Relaxed structures from a DFT study of cleavage through a sheet of S on Cu sites in the (111) plane of Cu (Fm-3m); 4.52 S per nm² or 1 per 4 primitive cells of the plane, neutral cell, cut between atomic planes 2.06 Å apart

They can include metastable forms, forms that only their symmetry keeps from distorting, and reference structures, such as a clean host or a free molecule. Many lattices were held, and may come from another functional. Learned potentials proposed many of the starting structures, and made any amorphous part.

A slab (27 Cu and 1 S atoms), relaxed in r2SCAN with the first 4 atoms held:
28
Lattice="5.0534 0 0 2.5267 4.3764 0 0 0 24.9" pbc="T T F"
Cu 1.264 0.729 12.439
Cu 3.791 0.729 12.439
Cu 2.527 2.918 12.439
Cu 5.054 2.918 12.439
Cu 1.264 0.729 6.288
Cu 3.791 0.728 6.293
Cu 2.527 2.917 6.294
Cu 5.055 2.917 6.294
Cu 2.526 1.457 8.334
Cu 5.055 1.457 8.334
Cu 3.791 3.648 8.334
Cu 6.317 3.647 8.338
Cu 0.001 0 10.387
Cu 2.527 0 10.387
Cu 1.264 2.188 10.387
Cu 3.791 2.188 10.382
Cu 2.525 1.457 14.492
Cu 5.056 1.457 14.492
Cu 3.791 3.65 14.492
Cu 6.317 3.647 14.506
Cu 3.791 2.185 16.529
Cu 0.004 0 16.554
Cu 2.524 0 16.554
Cu 1.264 2.186 16.551
Cu 3.791 0.723 18.596
Cu 2.532 2.905 18.596
Cu 5.049 2.905 18.596
S 1.264 0.693 18.919

A periodic cell of the crystal with a sheet of the guest (Cu27S), relaxed in r2SCAN with its height free:
{"group": "R-3m", "cell": {"a": 5.053, "c": 43.622}, "sites": [["Cu", "6c", 0, 0, 0.1432], ["Cu", "6c", 0, 0, 0.2844], ["Cu", "6c", 0, 0, 0.4291], ["Cu", "9e", 0, 0.5, 0], ["Cu", "18h", 0.0004, 0.5002, 0.143], ["Cu", "18h", 0.0008, 0.5004, 0.5708], ["Cu", "18h", 0.0031, 0.5016, 0.2847], ["S", "3a", 0, 0, 0]]}
